Relaxed structures: Fm-3m Co2MnSi(111) on Fd-3m C(110)

4 cells of Co2MnSi(111) on 6 of C(110), with [1-21] along [001]; the film is strained by +4.3% and −4.2% in the plane and +0.0% along its normal. The learned potential PET-MAD placed the film on the substrate, for up to three pairs of terminations. DFT then relaxed up to 6 Å on each side of the interface, with the rest of the substrate held and the rest of the film rigid, and the same atoms of each slab alone.

The interface (132 C, 32 Co, 12 H, 16 Mn and 16 Si atoms), relaxed in r2SCAN+rVV10:
208
Lattice="0 7.1176 0 -7.5494 0 0 0 0 40.32" pbc="T T F"
H -5.034 1.197 6.706
H -2.518 1.197 6.706
H -0.001 1.197 6.706
H -6.292 3.25 6.707
H -3.775 3.25 6.707
H -1.259 3.25 6.707
H -5.034 4.755 6.706
H -2.518 4.755 6.706
H -0.001 4.755 6.706
H -6.292 6.809 6.707
H -3.775 6.809 6.707
H -1.259 6.809 6.707
C -5.033 1.797 7.618
C -2.517 1.797 7.618
C 0 1.797 7.618
C -6.291 2.65 7.618
C -3.775 2.65 7.618
C -1.258 2.65 7.618
C -5.033 5.356 7.618
C -2.517 5.356 7.618
C 0 5.356 7.618
C -6.291 6.209 7.618
C -3.775 6.209 7.618
C -1.258 6.209 7.618
C -6.292 0.003 8.846
C -3.775 0.003 8.846
C -1.259 0.003 8.846
C -5.033 0.886 8.847
C -2.517 0.886 8.847
C 0 0.886 8.847
C -6.292 3.561 8.846
C -3.775 3.561 8.846
C -1.259 3.561 8.846
C -5.033 4.444 8.847
C -2.517 4.444 8.847
C 0 4.444 8.847
C -5.033 1.778 10.102
C -2.516 1.778 10.102
C 0 1.778 10.102
C -6.292 2.669 10.102
C -3.775 2.669 10.102
C -1.259 2.669 10.102
C -5.033 5.337 10.102
C -2.516 5.337 10.102
C 0 5.337 10.102
C -6.292 6.228 10.102
C -3.775 6.228 10.102
C -1.259 6.228 10.102
C -6.291 0 11.357
C -3.775 0 11.357
C -1.258 0 11.357
C -5.033 0.89 11.357
C -2.517 0.89 11.357
C 0 0.89 11.357
C -6.291 3.559 11.357
C -3.775 3.559 11.357
C -1.258 3.559 11.357
C -5.033 4.449 11.357
C -2.517 4.449 11.357
C 0 4.449 11.357
C -5.033 1.779 12.615
C -2.517 1.779 12.615
C 0 1.779 12.615
C -6.291 2.669 12.615
C -3.775 2.669 12.615
C -1.258 2.669 12.615
C -5.033 5.338 12.615
C -2.517 5.338 12.615
C 0 5.338 12.615
C -6.291 6.228 12.615
C -3.775 6.228 12.615
C -1.258 6.228 12.615
C -6.291 0 13.873
C -3.775 0 13.873
C -1.258 0 13.873
C -5.033 0.89 13.873
C -2.517 0.89 13.873
C 0 0.89 13.873
C -6.291 3.559 13.873
C -3.775 3.559 13.873
C -1.258 3.559 13.873
C -5.033 4.449 13.873
C -2.517 4.449 13.873
C 0 4.449 13.873
C -5.033 1.779 15.131
C -2.517 1.779 15.131
C 0 1.779 15.131
C -6.291 2.669 15.131
C -3.775 2.669 15.131
C -1.258 2.669 15.131
C -5.033 5.338 15.131
C -2.517 5.338 15.131
C 0 5.338 15.131
C -6.291 6.228 15.131
C -3.775 6.228 15.131
C -1.258 6.228 15.131
C -6.291 0 16.39
C -3.775 0 16.39
C -1.258 0 16.39
C -5.033 0.89 16.39
C -2.517 0.89 16.39
C 0 0.89 16.39
C -6.291 3.559 16.39
C -3.775 3.559 16.39
C -1.258 3.559 16.39
C -5.033 4.449 16.39
C -2.517 4.449 16.39
C 0 4.449 16.39
C -7.547 1.78 17.645
C -5.031 1.775 17.643
C -2.516 1.778 17.647
C -1.255 2.661 17.642
C -5.032 5.339 17.645
C -2.516 5.332 17.644
C 0 5.337 17.645
C -6.294 6.22 17.643
C -6.289 2.668 17.66
C -3.776 2.662 17.654
C -3.771 6.221 17.653
C -1.258 6.226 17.659
C -3.769 -0.001 18.922
C -1.258 0.035 18.922
C -7.544 0.888 18.915
C -5.036 0.865 18.899
C -2.518 0.891 18.916
C -1.255 3.549 18.899
C -6.289 3.593 18.923
C -3.781 3.559 18.923
C -2.514 4.422 18.899
C -0.003 4.445 18.915
C -5.03 4.452 18.913
C -6.293 7.108 18.9
C -7.543 1.835 20.115
C -5.068 1.781 20.09
C -2.522 1.817 20.147
C -2.482 5.34 20.089
C -5.026 5.374 20.146
C -0.008 5.392 20.114
C -6.288 2.649 20.172
C -3.799 2.614 20.199
C -1.259 2.656 20.181
C -6.291 6.211 20.181
C -3.749 6.172 20.197
C -1.262 6.207 20.172
Mn -6.369 0.792 21.426
Mn -1.185 4.356 21.428
Mn -2.857 0.448 21.578
Mn -4.738 3.996 21.579
Co -6.747 2.994 22.343
Co -0.835 6.565 22.337
Co -2.816 2.818 22.368
Co -4.762 6.366 22.377
Si -4.732 1.674 23.24
Si -2.846 5.231 23.236
Si -0.957 1.655 23.295
Si -6.627 5.211 23.291
Co -6.609 0.469 23.949
Co -2.849 0.458 23.994
Co -4.734 4.017 23.994
Co -0.973 4.027 23.95
Mn -6.632 2.807 24.789
Mn -2.845 2.8 24.797
Mn -4.738 6.358 24.798
Mn -0.95 6.367 24.788
Co -4.736 1.572 25.606
Co -0.958 1.571 25.628
Co -6.624 5.129 25.626
Co -2.845 5.131 25.605
Si -6.619 0.374 26.42
Si -2.85 0.371 26.429
Si -4.732 3.93 26.429
Si -0.963 3.934 26.421
Co -6.622 2.718 27.216
Co -2.847 2.718 27.216
Co -4.735 6.277 27.216
Co -0.96 6.277 27.216
Mn -4.735 1.532 28.02
Mn -0.96 1.532 28.02
Mn -6.622 5.091 28.02
Mn -2.847 5.091 28.02
Co -6.622 0.346 28.824
Co -2.847 0.346 28.824
Co -4.735 3.905 28.824
Co -0.96 3.905 28.824
Si -6.622 2.718 29.628
Si -2.847 2.718 29.628
Si -4.735 6.277 29.628
Si -0.96 6.277 29.628
Co -4.735 1.532 30.432
Co -0.96 1.532 30.432
Co -6.622 5.091 30.432
Co -2.847 5.091 30.432
Mn -6.622 0.346 31.236
Mn -2.847 0.346 31.236
Mn -4.735 3.905 31.236
Mn -0.96 3.905 31.236
Co -6.622 2.718 32.04
Co -2.847 2.718 32.04
Co -4.735 6.277 32.04
Co -0.96 6.277 32.04
Si -4.735 1.532 32.844
Si -0.96 1.532 32.844
Si -6.622 5.091 32.844
Si -2.847 5.091 32.844
Co -6.622 0.346 33.648
Co -2.847 0.346 33.648
Co -4.735 3.905 33.648
Co -0.96 3.905 33.648

The slab of Fd-3m C(110) alone (132 C and 12 H atoms), relaxed in r2SCAN+rVV10:
144
Lattice="0 7.1176 0 -7.5494 0 0 0 0 26.88" pbc="T T F"
H -5.034 1.197 6.791
H -2.518 1.197 6.791
H -0.001 1.197 6.791
H -6.292 3.25 6.792
H -3.775 3.25 6.792
H -1.259 3.25 6.792
H -5.034 4.755 6.791
H -2.518 4.755 6.791
H -0.001 4.755 6.791
H -6.292 6.809 6.792
H -3.775 6.809 6.792
H -1.259 6.809 6.792
C -5.033 1.797 7.703
C -2.517 1.797 7.703
C 0 1.797 7.703
C -6.291 2.65 7.703
C -3.775 2.65 7.703
C -1.258 2.65 7.703
C -5.033 5.356 7.703
C -2.517 5.356 7.703
C 0 5.356 7.703
C -6.291 6.209 7.703
C -3.775 6.209 7.703
C -1.258 6.209 7.703
C -6.292 0.003 8.931
C -3.775 0.003 8.931
C -1.259 0.003 8.931
C -5.033 0.886 8.932
C -2.517 0.886 8.932
C 0 0.886 8.932
C -6.292 3.561 8.931
C -3.775 3.561 8.931
C -1.259 3.561 8.931
C -5.033 4.444 8.932
C -2.517 4.444 8.932
C 0 4.444 8.932
C -5.033 1.778 10.187
C -2.516 1.778 10.187
C 0 1.778 10.187
C -6.292 2.669 10.187
C -3.775 2.669 10.187
C -1.259 2.669 10.187
C -5.033 5.337 10.187
C -2.516 5.337 10.187
C 0 5.337 10.187
C -6.292 6.228 10.187
C -3.775 6.228 10.187
C -1.259 6.228 10.187
C -6.291 0 11.442
C -3.775 0 11.442
C -1.258 0 11.442
C -5.033 0.89 11.442
C -2.517 0.89 11.442
C 0 0.89 11.442
C -6.291 3.559 11.442
C -3.775 3.559 11.442
C -1.258 3.559 11.442
C -5.033 4.449 11.442
C -2.517 4.449 11.442
C 0 4.449 11.442
C -5.033 1.779 12.7
C -2.517 1.779 12.7
C 0 1.779 12.7
C -6.291 2.669 12.7
C -3.775 2.669 12.7
C -1.258 2.669 12.7
C -5.033 5.338 12.7
C -2.517 5.338 12.7
C 0 5.338 12.7
C -6.291 6.228 12.7
C -3.775 6.228 12.7
C -1.258 6.228 12.7
C -6.291 0 13.958
C -3.775 0 13.958
C -1.258 0 13.958
C -5.033 0.89 13.958
C -2.517 0.89 13.958
C 0 0.89 13.958
C -6.291 3.559 13.958
C -3.775 3.559 13.958
C -1.258 3.559 13.958
C -5.033 4.449 13.958
C -2.517 4.449 13.958
C 0 4.449 13.958
C -5.033 1.779 15.216
C -2.517 1.779 15.216
C 0 1.779 15.216
C -6.291 2.669 15.216
C -3.775 2.669 15.216
C -1.258 2.669 15.216
C -5.033 5.338 15.216
C -2.517 5.338 15.216
C 0 5.338 15.216
C -6.291 6.228 15.216
C -3.775 6.228 15.216
C -1.258 6.228 15.216
C -6.291 0 16.475
C -3.775 0 16.475
C -1.258 0 16.475
C -5.033 0.89 16.475
C -2.517 0.89 16.475
C 0 0.89 16.475
C -6.291 3.559 16.475
C -3.775 3.559 16.475
C -1.258 3.559 16.475
C -5.033 4.449 16.475
C -2.517 4.449 16.475
C 0 4.449 16.475
C -5.036 1.781 17.729
C -2.518 1.778 17.731
C 0 1.783 17.728
C -6.292 2.667 17.729
C -3.776 2.662 17.726
C -1.261 2.663 17.726
C -7.548 5.342 17.728
C -5.032 5.34 17.729
C -2.515 5.34 17.729
C -6.29 6.225 17.728
C -3.774 6.223 17.727
C -1.258 6.225 17.729
C -6.288 0.033 19.022
C -3.775 0.031 19.021
C -1.254 0.034 19.022
C -2.516 0.848 19.022
C -7.545 0.853 19.02
C -5.031 0.854 19.021
C -6.293 3.596 19.022
C -3.773 3.591 19.019
C -1.259 3.59 19.019
C -5.032 4.41 19.021
C -2.516 4.411 19.021
C -0.003 4.412 19.021
C -5.034 1.885 20.076
C -2.517 1.881 20.076
C 0 1.884 20.076
C -6.292 2.563 20.076
C -3.775 2.561 20.076
C -1.259 2.559 20.076
C -5.032 5.442 20.077
C -2.515 5.441 20.077
C 0 5.442 20.077
C -6.29 6.119 20.077
C -3.773 6.118 20.077
C -1.258 6.12 20.077

The strained slab of Fm-3m Co2MnSi(111) alone (32 Co, 16 Mn and 16 Si atoms), relaxed in r2SCAN+rVV10:
64
Lattice="0 7.1176 0 -7.5494 0 0 0 0 25.6" pbc="T T F"
Mn -6.626 0.751 6.648
Mn -2.852 0.751 6.648
Mn -4.739 4.31 6.648
Mn -0.964 4.31 6.648
Co -6.627 3.033 7.617
Co -2.852 3.033 7.617
Co -4.739 6.592 7.617
Co -0.965 6.592 7.617
Si -4.739 1.822 8.379
Si -0.965 1.822 8.379
Si -6.627 5.381 8.379
Si -2.852 5.381 8.379
Co -6.627 0.646 9.157
Co -2.852 0.646 9.157
Co -4.739 4.205 9.157
Co -0.965 4.205 9.157
Mn -6.627 2.974 9.992
Mn -2.852 2.974 9.992
Mn -4.74 6.533 9.992
Mn -0.965 6.533 9.992
Co -4.74 1.738 10.794
Co -0.965 1.738 10.794
Co -6.627 5.297 10.794
Co -2.852 5.297 10.794
Si -6.627 0.543 11.59
Si -2.852 0.543 11.59
Si -4.739 4.102 11.59
Si -0.965 4.102 11.59
Co -6.627 2.89 12.398
Co -2.852 2.89 12.398
Co -4.74 6.449 12.398
Co -0.965 6.449 12.398
Mn -4.74 1.704 13.202
Mn -0.965 1.704 13.202
Mn -6.627 5.262 13.202
Mn -2.852 5.262 13.202
Co -6.627 0.517 14.006
Co -2.852 0.517 14.006
Co -4.74 4.076 14.006
Co -0.965 4.076 14.006
Si -6.627 2.89 14.81
Si -2.852 2.89 14.81
Si -4.74 6.449 14.81
Si -0.965 6.449 14.81
Co -4.74 1.704 15.614
Co -0.965 1.704 15.614
Co -6.627 5.262 15.614
Co -2.852 5.262 15.614
Mn -6.627 0.517 16.419
Mn -2.852 0.517 16.419
Mn -4.74 4.076 16.419
Mn -0.965 4.076 16.419
Co -6.627 2.89 17.223
Co -2.852 2.89 17.223
Co -4.74 6.449 17.223
Co -0.965 6.449 17.223
Si -4.74 1.704 18.027
Si -0.965 1.704 18.027
Si -6.627 5.262 18.027
Si -2.852 5.262 18.027
Co -6.627 0.517 18.831
Co -2.852 0.517 18.831
Co -4.74 4.076 18.831
Co -0.965 4.076 18.831

The interface (132 C, 32 Co, 12 H, 16 Mn and 16 Si atoms), relaxed in r2SCAN+rVV10:
208
Lattice="0 7.1176 0 -7.5494 0 0 0 0 40.32" pbc="T T F"
H -5.034 1.197 6.774
H -2.518 1.197 6.774
H -0.001 1.197 6.774
H -6.292 3.25 6.774
H -3.775 3.25 6.774
H -1.259 3.25 6.774
H -5.034 4.755 6.774
H -2.518 4.755 6.774
H -0.001 4.755 6.774
H -6.292 6.809 6.774
H -3.775 6.809 6.774
H -1.259 6.809 6.774
C -5.033 1.797 7.685
C -2.517 1.797 7.685
C 0 1.797 7.685
C -6.291 2.65 7.685
C -3.775 2.65 7.685
C -1.258 2.65 7.685
C -5.033 5.356 7.685
C -2.517 5.356 7.685
C 0 5.356 7.685
C -6.291 6.209 7.685
C -3.775 6.209 7.685
C -1.258 6.209 7.685
C -6.292 0.003 8.914
C -3.775 0.003 8.914
C -1.259 0.003 8.914
C -5.033 0.886 8.914
C -2.517 0.886 8.914
C 0 0.886 8.914
C -6.292 3.561 8.914
C -3.775 3.561 8.914
C -1.259 3.561 8.914
C -5.033 4.444 8.914
C -2.517 4.444 8.914
C 0 4.444 8.914
C -5.033 1.778 10.17
C -2.516 1.778 10.17
C 0 1.778 10.17
C -6.292 2.669 10.169
C -3.775 2.669 10.169
C -1.259 2.669 10.169
C -5.033 5.337 10.17
C -2.516 5.337 10.17
C 0 5.337 10.17
C -6.292 6.228 10.169
C -3.775 6.228 10.169
C -1.259 6.228 10.169
C -6.291 0 11.424
C -3.775 0 11.424
C -1.258 0 11.424
C -5.033 0.89 11.424
C -2.517 0.89 11.424
C 0 0.89 11.424
C -6.291 3.559 11.424
C -3.775 3.559 11.424
C -1.258 3.559 11.424
C -5.033 4.449 11.424
C -2.517 4.449 11.424
C 0 4.449 11.424
C -5.033 1.779 12.682
C -2.517 1.779 12.682
C 0 1.779 12.682
C -6.291 2.669 12.682
C -3.775 2.669 12.682
C -1.258 2.669 12.682
C -5.033 5.338 12.682
C -2.517 5.338 12.682
C 0 5.338 12.682
C -6.291 6.228 12.682
C -3.775 6.228 12.682
C -1.258 6.228 12.682
C -6.291 0 13.941
C -3.775 0 13.941
C -1.258 0 13.941
C -5.033 0.89 13.941
C -2.517 0.89 13.941
C 0 0.89 13.941
C -6.291 3.559 13.941
C -3.775 3.559 13.941
C -1.258 3.559 13.941
C -5.033 4.449 13.941
C -2.517 4.449 13.941
C 0 4.449 13.941
C -5.033 1.779 15.199
C -2.517 1.779 15.199
C 0 1.779 15.199
C -6.291 2.669 15.199
C -3.775 2.669 15.199
C -1.258 2.669 15.199
C -5.033 5.338 15.199
C -2.517 5.338 15.199
C 0 5.338 15.199
C -6.291 6.228 15.199
C -3.775 6.228 15.199
C -1.258 6.228 15.199
C -6.291 0 16.457
C -3.775 0 16.457
C -1.258 0 16.457
C -5.033 0.89 16.457
C -2.517 0.89 16.457
C 0 0.89 16.457
C -6.291 3.559 16.457
C -3.775 3.559 16.457
C -1.258 3.559 16.457
C -5.033 4.449 16.457
C -2.517 4.449 16.457
C 0 4.449 16.457
C -5.033 1.782 17.715
C -2.517 1.782 17.715
C -0.002 1.781 17.715
C -6.294 2.668 17.717
C -3.775 2.664 17.713
C -1.258 2.67 17.718
C -5.031 5.341 17.712
C -2.518 5.342 17.711
C -0.002 5.347 17.712
C -6.289 6.226 17.715
C -3.775 6.233 17.725
C -1.262 6.228 17.716
C -3.776 0.035 18.989
C 0.001 0.848 18.997
C -5.036 0.894 18.989
C -2.515 0.893 18.989
C -3.775 3.549 18.967
C -6.296 3.583 18.966
C -1.255 3.585 18.966
C -5.03 4.428 18.972
C -2.521 4.431 18.973
C 0 4.461 18.972
C -6.283 7.109 18.982
C -1.266 7.112 18.984
C -0.001 1.835 20.133
C -5.048 1.83 20.223
C -2.501 1.83 20.223
C -6.324 2.663 20.197
C -3.775 2.678 20.242
C -1.226 2.665 20.197
C -5.002 5.341 20.18
C -2.549 5.343 20.18
C -0.001 5.363 20.236
C -6.26 6.197 20.24
C -3.776 6.174 20.196
C -1.29 6.198 20.24
Co -5.628 0.475 21.598
Co -1.927 0.473 21.598
Co -0.002 3.907 21.607
Co -3.777 4.262 21.588
Mn -5.586 2.847 22.182
Mn -1.968 2.845 22.181
Mn -0.002 6.297 22.166
Mn -3.778 6.493 22.28
Co -0.002 1.579 23.046
Co -5.645 5.16 23.108
Co -1.91 5.16 23.107
Co -3.777 1.597 23.171
Si -5.682 0.386 23.908
Si -1.873 0.386 23.908
Si -0.003 3.937 23.876
Si -3.777 3.955 23.904
Co -0.003 6.307 24.649
Co -5.661 2.759 24.65
Co -1.894 2.759 24.65
Co -3.777 6.322 24.684
Mn -3.777 1.536 25.505
Mn -0.003 1.531 25.46
Mn -5.67 5.088 25.482
Mn -1.885 5.088 25.481
Co -5.669 0.296 26.284
Co -1.886 0.296 26.284
Co -3.777 3.859 26.283
Co -0.003 3.85 26.274
Si -5.665 2.654 27.09
Si -1.89 2.654 27.09
Si -3.777 6.213 27.09
Si -0.003 6.213 27.09
Co -3.777 1.468 27.894
Co -0.003 1.468 27.894
Co -5.665 5.027 27.894
Co -1.89 5.027 27.894
Mn -5.665 0.282 28.698
Mn -1.89 0.282 28.698
Mn -3.777 3.84 28.698
Mn -0.003 3.84 28.698
Co -5.665 2.654 29.502
Co -1.89 2.654 29.502
Co -3.777 6.213 29.502
Co -0.003 6.213 29.502
Si -3.777 1.468 30.306
Si -0.003 1.468 30.306
Si -5.665 5.027 30.306
Si -1.89 5.027 30.306
Co -5.665 0.282 31.11
Co -1.89 0.282 31.11
Co -3.777 3.84 31.11
Co -0.003 3.84 31.11
Mn -5.665 2.654 31.914
Mn -1.89 2.654 31.914
Mn -3.777 6.213 31.914
Mn -0.003 6.213 31.914
Co -3.777 1.468 32.718
Co -0.003 1.468 32.718
Co -5.665 5.027 32.718
Co -1.89 5.027 32.718
Si -5.665 0.282 33.523
Si -1.89 0.282 33.523
Si -3.777 3.84 33.523
Si -0.003 3.84 33.523

The strained slab of Fm-3m Co2MnSi(111) alone (32 Co, 16 Mn and 16 Si atoms), relaxed in r2SCAN+rVV10:
64
Lattice="0 7.1176 0 -7.5494 0 0 0 0 25.6" pbc="T T F"
Co -5.668 0.668 6.831
Co -1.893 0.668 6.831
Co -3.78 4.227 6.831
Co -0.006 4.227 6.831
Mn -5.668 2.978 7.606
Mn -1.893 2.978 7.606
Mn -3.78 6.537 7.606
Mn -0.006 6.537 7.606
Co -3.78 1.75 8.371
Co -0.006 1.75 8.371
Co -5.668 5.309 8.371
Co -1.893 5.309 8.371
Si -5.668 0.558 9.161
Si -1.893 0.558 9.161
Si -3.78 4.117 9.161
Si -0.006 4.117 9.161
Co -5.668 2.927 10.006
Co -1.893 2.927 10.006
Co -3.78 6.486 10.006
Co -0.006 6.486 10.006
Mn -3.78 1.698 10.78
Mn -0.006 1.698 10.78
Mn -5.668 5.257 10.78
Mn -1.893 5.257 10.78
Co -5.668 0.471 11.588
Co -1.893 0.471 11.588
Co -3.78 4.03 11.588
Co -0.006 4.03 11.588
Si -5.668 2.825 12.398
Si -1.893 2.825 12.398
Si -3.78 6.384 12.398
Si -0.006 6.384 12.398
Co -3.78 1.639 13.202
Co -0.006 1.639 13.202
Co -5.668 5.198 13.202
Co -1.893 5.198 13.202
Mn -5.668 0.453 14.006
Mn -1.893 0.453 14.006
Mn -3.78 4.012 14.006
Mn -0.006 4.012 14.006
Co -5.668 2.825 14.81
Co -1.893 2.825 14.81
Co -3.78 6.384 14.81
Co -0.006 6.384 14.81
Si -3.78 1.639 15.614
Si -0.006 1.639 15.614
Si -5.668 5.198 15.614
Si -1.893 5.198 15.614
Co -5.668 0.453 16.419
Co -1.893 0.453 16.419
Co -3.78 4.012 16.419
Co -0.006 4.012 16.419
Mn -5.668 2.825 17.223
Mn -1.893 2.825 17.223
Mn -3.78 6.384 17.223
Mn -0.006 6.384 17.223
Co -3.78 1.639 18.027
Co -0.006 1.639 18.027
Co -5.668 5.198 18.027
Co -1.893 5.198 18.027
Si -5.668 0.453 18.831
Si -1.893 0.453 18.831
Si -3.78 4.012 18.831
Si -0.006 4.012 18.831
